Relaxed structures from a DFT study of the reaction Cl* + H* → HCl(g) (recombinative desorption) at two neighbouring rebonded atoms at a step's foot (Si-Cl and Si-H) on otherwise clean Si(001)-2×1 with rebonded SB steps

They can include metastable forms and reference structures, such as a clean host or a free molecule. Learned potentials proposed many of the starting structures, and made any amorphous part.

A slab (ClH65Si204), relaxed in r2SCAN+rVV10 with the first 128 atoms held:
270
Lattice="15.3748 0 0 0 30.7495 0 0 0 22.5" pbc="T T F"
H 1.922 0.789 6
H 5.766 0.789 6
H 9.609 0.789 6
H 13.453 0.789 6
H 1.922 3.055 6
H 5.766 3.055 6
H 9.609 3.055 6
H 13.453 3.055 6
H 1.922 4.633 6
H 5.766 4.633 6
H 9.609 4.633 6
H 13.453 4.633 6
H 1.922 6.899 6
H 5.766 6.899 6
H 9.609 6.899 6
H 13.453 6.899 6
H 1.922 8.476 6
H 5.766 8.476 6
H 9.609 8.476 6
H 13.453 8.476 6
H 1.922 10.742 6
H 5.766 10.742 6
H 9.609 10.742 6
H 13.453 10.742 6
H 1.922 12.32 6
H 5.766 12.32 6
H 9.609 12.32 6
H 13.453 12.32 6
H 1.922 14.586 6
H 5.766 14.586 6
H 9.609 14.586 6
H 13.453 14.586 6
H 1.922 16.164 6
H 5.766 16.164 6
H 9.609 16.164 6
H 13.453 16.164 6
H 1.922 18.43 6
H 5.766 18.43 6
H 9.609 18.43 6
H 13.453 18.43 6
H 1.922 20.007 6
H 5.766 20.007 6
H 9.609 20.007 6
H 13.453 20.007 6
H 1.922 22.273 6
H 5.766 22.273 6
H 9.609 22.273 6
H 13.453 22.273 6
H 1.922 23.851 6
H 5.766 23.851 6
H 9.609 23.851 6
H 13.453 23.851 6
H 1.922 26.117 6
H 5.766 26.117 6
H 9.609 26.117 6
H 13.453 26.117 6
H 1.922 27.695 6
H 5.766 27.695 6
H 9.609 27.695 6
H 13.453 27.695 6
H 1.922 29.961 6
H 5.766 29.961 6
H 9.609 29.961 6
H 13.453 29.961 6
Si 1.922 1.922 6.968
Si 5.766 1.922 6.968
Si 9.609 1.922 6.968
Si 13.453 1.922 6.968
Si 1.922 5.766 6.968
Si 5.766 5.766 6.968
Si 9.609 5.766 6.968
Si 13.453 5.766 6.968
Si 1.922 9.609 6.968
Si 5.766 9.609 6.968
Si 9.609 9.609 6.968
Si 13.453 9.609 6.968
Si 1.922 13.453 6.968
Si 5.766 13.453 6.968
Si 9.609 13.453 6.968
Si 13.453 13.453 6.968
Si 1.922 17.297 6.968
Si 5.766 17.297 6.968
Si 9.609 17.297 6.968
Si 13.453 17.297 6.968
Si 1.922 21.14 6.968
Si 5.766 21.14 6.968
Si 9.609 21.14 6.968
Si 13.453 21.14 6.968
Si 1.922 24.984 6.968
Si 5.766 24.984 6.968
Si 9.609 24.984 6.968
Si 13.453 24.984 6.968
Si 1.922 28.828 6.968
Si 5.766 28.828 6.968
Si 9.609 28.828 6.968
Si 13.453 28.828 6.968
Si 0 1.922 8.327
Si 3.844 1.922 8.327
Si 7.687 1.922 8.327
Si 11.531 1.922 8.327
Si 0 5.766 8.327
Si 3.844 5.766 8.327
Si 7.687 5.766 8.327
Si 11.531 5.766 8.327
Si 0 9.609 8.327
Si 3.844 9.609 8.327
Si 7.687 9.609 8.327
Si 11.531 9.609 8.327
Si 0 13.453 8.327
Si 3.844 13.453 8.327
Si 7.687 13.453 8.327
Si 11.531 13.453 8.327
Si 0 17.297 8.327
Si 3.844 17.297 8.327
Si 7.687 17.297 8.327
Si 11.531 17.297 8.327
Si 0 21.14 8.327
Si 3.844 21.14 8.327
Si 7.687 21.14 8.327
Si 11.531 21.14 8.327
Si 0 24.984 8.327
Si 3.844 24.984 8.327
Si 7.687 24.984 8.327
Si 11.531 24.984 8.327
Si 0 28.828 8.327
Si 3.844 28.828 8.327
Si 7.687 28.828 8.327
Si 11.531 28.828 8.327
Si 3.844 3.834 9.616
Si 11.532 3.833 9.616
Si 0 3.854 9.615
Si 7.689 3.853 9.616
Si 3.841 11.528 9.626
Si 7.686 11.526 9.611
Si 11.563 11.523 9.605
Si 15.356 11.514 9.622
Si 3.829 26.908 9.617
Si 7.638 26.922 9.618
Si 11.516 26.906 9.619
Si 15.326 26.923 9.619
Si 3.869 15.377 9.671
Si 7.669 15.377 9.672
Si 11.554 15.373 9.677
Si 15.356 15.372 9.679
Si 3.877 19.216 9.713
Si 7.653 19.218 9.717
Si 11.557 19.219 9.71
Si 15.345 19.221 9.714
Si 3.881 23.063 9.671
Si 7.683 23.06 9.676
Si 11.572 23.065 9.668
Si 15.369 23.061 9.674
Si 3.836 7.705 9.797
Si 7.688 7.709 9.779
Si 11.531 7.703 9.797
Si 15.37 7.711 9.786
Si 0.003 30.736 9.792
Si 3.846 30.724 9.783
Si 7.69 30.736 9.792
Si 11.533 30.723 9.783
Si 1.922 3.843 10.938
Si 5.767 3.843 10.939
Si 9.61 3.839 10.94
Si 13.453 3.844 10.94
Si 1.909 11.495 10.922
Si 9.631 11.465 10.861
Si 5.767 11.581 10.941
Si 1.887 26.946 10.887
Si 9.572 26.939 10.887
Si 13.454 11.545 10.956
Si 1.931 15.356 10.967
Si 9.607 15.35 10.969
Si 1.926 19.219 11.011
Si 9.607 19.216 11.013
Si 1.941 23.08 10.964
Si 9.637 23.077 10.962
Si 5.726 26.866 10.969
Si 13.413 26.868 10.972
Si 5.771 15.426 11.078
Si 13.455 15.388 11.087
Si 5.785 23.024 11.08
Si 13.474 23.031 11.079
Si 1.913 7.736 11.238
Si 5.769 7.738 11.221
Si 9.596 7.722 11.227
Si 13.455 7.761 11.236
Si 5.762 19.215 11.194
Si 13.447 19.226 11.178
Si 1.932 30.702 11.228
Si 5.763 30.686 11.226
Si 9.618 30.7 11.226
Si 13.45 30.688 11.226
Si 1.907 13.399 12.232
Si 9.613 13.361 12.177
Si 9.603 25.043 12.207
Si 1.917 25.05 12.203
Si 5.789 13.46 12.338
Si 1.936 17.267 12.313
Si 9.601 17.262 12.322
Si 1.941 21.171 12.313
Si 9.628 21.167 12.311
Si 13.462 13.418 12.36
Si 5.792 24.983 12.355
Si 13.482 24.987 12.362
Si 2.028 2.01 12.456
Si 5.664 2.001 12.453
Si 9.718 2.005 12.459
Si 13.35 2.002 12.454
Si 1.809 5.675 12.46
Si 5.872 5.68 12.46
Si 9.499 5.67 12.461
Si 13.556 5.689 12.453
Si 5.782 9.823 12.511
Si 9.595 9.798 12.496
Si 13.506 9.834 12.537
Si 13.454 17.257 12.537
Si 1.844 28.645 12.538
Si 9.524 28.641 12.537
Si 1.806 9.78 12.585
Si 5.767 17.256 12.584
Si 5.754 21.181 12.561
Si 13.442 21.188 12.56
Si 5.87 28.624 12.552
Si 13.558 28.629 12.553
Si -0.001 2.901 13.192
Si 7.689 2.899 13.192
Si 3.841 4.787 13.19
Si 11.533 4.784 13.189
Si 3.849 27.733 13.348
Si 11.535 27.736 13.336
Si 3.793 10.719 13.399
Si 0.022 12.916 13.628
Si 11.494 12.97 13.582
Si 7.754 13.114 13.583
Si 3.814 13.161 13.577
Si 3.805 25.278 13.572
Si 11.49 25.29 13.573
Si 0.042 25.507 13.615
Si 7.724 25.486 13.616
Si 11.519 10.492 13.703
Si 7.701 10.623 13.706
Si 0.095 17.127 13.799
Si 3.734 17.109 13.834
Si 7.798 17.114 13.848
Si 11.44 17.158 13.804
Si 0.1 21.316 13.798
Si 3.736 21.338 13.837
Si 7.792 21.261 13.789
Si 11.427 21.412 13.84
Si 3.847 2.559 13.9
Si 11.535 2.555 13.904
Si 7.685 5.125 13.912
Si 15.367 5.129 13.906
Si 15.347 10.426 13.976
Si 0.03 27.997 13.987
Si 7.715 27.985 13.989
Si 0.941 14.935 14.404
Si 10.57 14.985 14.439
Si 0.974 23.497 14.406
Si 8.628 23.464 14.418
Si 0.925 19.222 14.55
Si 10.667 19.278 14.564
Si 3.146 19.222 14.806
Si 8.444 19.209 14.809
Si 3.173 15.027 14.997
Si 8.35 15.022 14.964
Si 3.196 23.417 15.027
H 11.491 10.031 15.121
Si 10.858 23.453 15.051
Cl 7.714 9.897 15.656

A slab (ClH65Si204), relaxed in r2SCAN+rVV10 with the first 128 atoms held:
270
Lattice="15.3748 0 0 0 30.7495 0 0 0 22.5" pbc="T T F"
H 1.922 0.789 6
H 5.766 0.789 6
H 9.609 0.789 6
H 13.453 0.789 6
H 1.922 3.055 6
H 5.766 3.055 6
H 9.609 3.055 6
H 13.453 3.055 6
H 1.922 4.633 6
H 5.766 4.633 6
H 9.609 4.633 6
H 13.453 4.633 6
H 1.922 6.899 6
H 5.766 6.899 6
H 9.609 6.899 6
H 13.453 6.899 6
H 1.922 8.476 6
H 5.766 8.476 6
H 9.609 8.476 6
H 13.453 8.476 6
H 1.922 10.742 6
H 5.766 10.742 6
H 9.609 10.742 6
H 13.453 10.742 6
H 1.922 12.32 6
H 5.766 12.32 6
H 9.609 12.32 6
H 13.453 12.32 6
H 1.922 14.586 6
H 5.766 14.586 6
H 9.609 14.586 6
H 13.453 14.586 6
H 1.922 16.164 6
H 5.766 16.164 6
H 9.609 16.164 6
H 13.453 16.164 6
H 1.922 18.43 6
H 5.766 18.43 6
H 9.609 18.43 6
H 13.453 18.43 6
H 1.922 20.007 6
H 5.766 20.007 6
H 9.609 20.007 6
H 13.453 20.007 6
H 1.922 22.273 6
H 5.766 22.273 6
H 9.609 22.273 6
H 13.453 22.273 6
H 1.922 23.851 6
H 5.766 23.851 6
H 9.609 23.851 6
H 13.453 23.851 6
H 1.922 26.117 6
H 5.766 26.117 6
H 9.609 26.117 6
H 13.453 26.117 6
H 1.922 27.695 6
H 5.766 27.695 6
H 9.609 27.695 6
H 13.453 27.695 6
H 1.922 29.961 6
H 5.766 29.961 6
H 9.609 29.961 6
H 13.453 29.961 6
Si 1.922 1.922 6.968
Si 5.766 1.922 6.968
Si 9.609 1.922 6.968
Si 13.453 1.922 6.968
Si 1.922 5.766 6.968
Si 5.766 5.766 6.968
Si 9.609 5.766 6.968
Si 13.453 5.766 6.968
Si 1.922 9.609 6.968
Si 5.766 9.609 6.968
Si 9.609 9.609 6.968
Si 13.453 9.609 6.968
Si 1.922 13.453 6.968
Si 5.766 13.453 6.968
Si 9.609 13.453 6.968
Si 13.453 13.453 6.968
Si 1.922 17.297 6.968
Si 5.766 17.297 6.968
Si 9.609 17.297 6.968
Si 13.453 17.297 6.968
Si 1.922 21.14 6.968
Si 5.766 21.14 6.968
Si 9.609 21.14 6.968
Si 13.453 21.14 6.968
Si 1.922 24.984 6.968
Si 5.766 24.984 6.968
Si 9.609 24.984 6.968
Si 13.453 24.984 6.968
Si 1.922 28.828 6.968
Si 5.766 28.828 6.968
Si 9.609 28.828 6.968
Si 13.453 28.828 6.968
Si 0 1.922 8.327
Si 3.844 1.922 8.327
Si 7.687 1.922 8.327
Si 11.531 1.922 8.327
Si 0 5.766 8.327
Si 3.844 5.766 8.327
Si 7.687 5.766 8.327
Si 11.531 5.766 8.327
Si 0 9.609 8.327
Si 3.844 9.609 8.327
Si 7.687 9.609 8.327
Si 11.531 9.609 8.327
Si 0 13.453 8.327
Si 3.844 13.453 8.327
Si 7.687 13.453 8.327
Si 11.531 13.453 8.327
Si 0 17.297 8.327
Si 3.844 17.297 8.327
Si 7.687 17.297 8.327
Si 11.531 17.297 8.327
Si 0 21.14 8.327
Si 3.844 21.14 8.327
Si 7.687 21.14 8.327
Si 11.531 21.14 8.327
Si 0 24.984 8.327
Si 3.844 24.984 8.327
Si 7.687 24.984 8.327
Si 11.531 24.984 8.327
Si 0 28.828 8.327
Si 3.844 28.828 8.327
Si 7.687 28.828 8.327
Si 11.531 28.828 8.327
Si -0.001 3.834 9.616
Si 7.685 3.833 9.616
Si 3.844 3.854 9.615
Si 11.529 3.853 9.615
Si 0.004 11.529 9.625
Si 3.865 11.514 9.622
Si 7.656 11.523 9.604
Si 11.534 11.525 9.612
Si 0.014 26.908 9.618
Si 3.893 26.923 9.619
Si 7.703 26.907 9.618
Si 11.581 26.922 9.618
Si 3.862 15.373 9.679
Si 7.666 15.372 9.677
Si 11.55 15.378 9.671
Si 15.348 15.377 9.672
Si 3.873 19.221 9.714
Si 7.661 19.219 9.71
Si 11.565 19.218 9.717
Si 15.341 19.216 9.713
Si 3.849 23.061 9.673
Si 7.646 23.065 9.668
Si 11.535 23.06 9.677
Si 15.338 23.062 9.671
Si 0.006 7.706 9.798
Si 3.847 7.71 9.785
Si 7.687 7.703 9.797
Si 11.532 7.708 9.778
Si -0.001 30.724 9.783
Si 3.841 30.737 9.793
Si 7.686 30.724 9.783
Si 11.529 30.737 9.792
Si 1.922 3.843 10.938
Si 5.765 3.845 10.943
Si 9.607 3.84 10.939
Si 13.451 3.844 10.939
Si 1.937 11.497 10.92
Si 9.585 11.464 10.859
Si 13.456 11.579 10.941
Si 1.956 26.945 10.887
Si 9.646 26.938 10.887
Si 5.767 11.548 10.958
Si 9.613 15.349 10.969
Si 1.913 15.356 10.967
Si 1.917 19.219 11.011
Si 9.611 19.215 11.013
Si 1.904 23.08 10.964
Si 9.582 23.076 10.961
Si 5.806 26.867 10.972
Si 13.492 26.867 10.971
Si 5.763 15.39 11.087
Si 13.447 15.424 11.079
Si 5.744 23.032 11.078
Si 13.434 23.025 11.081
Si 1.93 7.736 11.238
Si 9.623 7.721 11.226
Si 13.448 7.742 11.224
Si 5.761 7.757 11.234
Si 5.771 19.226 11.178
Si 13.456 19.215 11.194
Si 1.913 30.702 11.228
Si 5.769 30.689 11.227
Si 9.601 30.7 11.227
Si 13.456 30.687 11.225
Si 1.936 13.4 12.232
Si 9.604 13.359 12.176
Si 1.928 25.05 12.204
Si 9.614 25.042 12.207
Si 13.427 13.457 12.337
Si 1.907 17.267 12.313
Si 9.618 17.261 12.323
Si 1.904 21.172 12.314
Si 9.589 21.167 12.311
Si 5.755 13.421 12.363
Si 5.739 24.987 12.362
Si 13.426 24.984 12.355
Si 1.817 2.011 12.455
Si 5.871 2.002 12.457
Si 9.501 2.007 12.458
Si 13.556 2.002 12.453
Si 2.033 5.675 12.459
Si 5.66 5.689 12.457
Si 9.717 5.669 12.459
Si 13.345 5.682 12.46
Si 5.697 9.829 12.533
Si 9.64 9.796 12.492
Si 13.426 9.828 12.518
Si 5.764 17.258 12.537
Si 2.001 28.645 12.537
Si 9.693 28.641 12.535
Si 2.038 9.782 12.582
Si 13.451 17.256 12.583
Si 5.778 21.189 12.56
Si 13.462 21.181 12.562
Si 5.663 28.628 12.552
Si 13.351 28.626 12.553
Si 3.846 2.902 13.193
Si 11.531 2.899 13.191
Si 0.001 4.788 13.191
Si 7.683 4.788 13.194
Si 7.685 27.733 13.338
Si 0.049 10.716 13.398
Si 15.371 27.735 13.35
Si 3.821 12.915 13.629
Si 7.724 12.982 13.584
Si 11.462 13.101 13.583
Si 0.029 13.16 13.576
Si 0.038 25.28 13.572
Si 7.73 25.289 13.576
Si 3.803 25.507 13.614
Si 11.493 25.485 13.616
Si 7.698 10.488 13.671
Si 11.517 10.616 13.733
Si 0.109 17.109 13.834
Si 3.748 17.125 13.8
Si 11.42 17.114 13.848
Si 7.779 17.166 13.806
Si 0.108 21.334 13.837
Si 3.746 21.317 13.799
Si 11.424 21.262 13.79
Si 7.79 21.42 13.84
Si 7.685 2.558 13.905
Si 15.372 2.559 13.898
Si 3.848 5.13 13.908
Si 11.532 5.125 13.91
Si 3.866 10.426 13.985
Si 3.815 27.997 13.985
Si 11.503 27.984 13.984
Si 2.9 14.933 14.401
Si 8.652 14.994 14.439
Si 2.875 23.496 14.408
Si 10.584 23.466 14.418
Si 2.915 19.221 14.542
Si 8.554 19.288 14.557
Si 0.694 19.22 14.816
Si 10.778 19.21 14.816
Si 0.669 15.026 14.998
Si 10.872 15.019 14.959
Si 0.652 23.416 15.019
H 11.516 10.089 15.126
Si 8.354 23.456 15.067
Cl 7.745 9.791 15.629
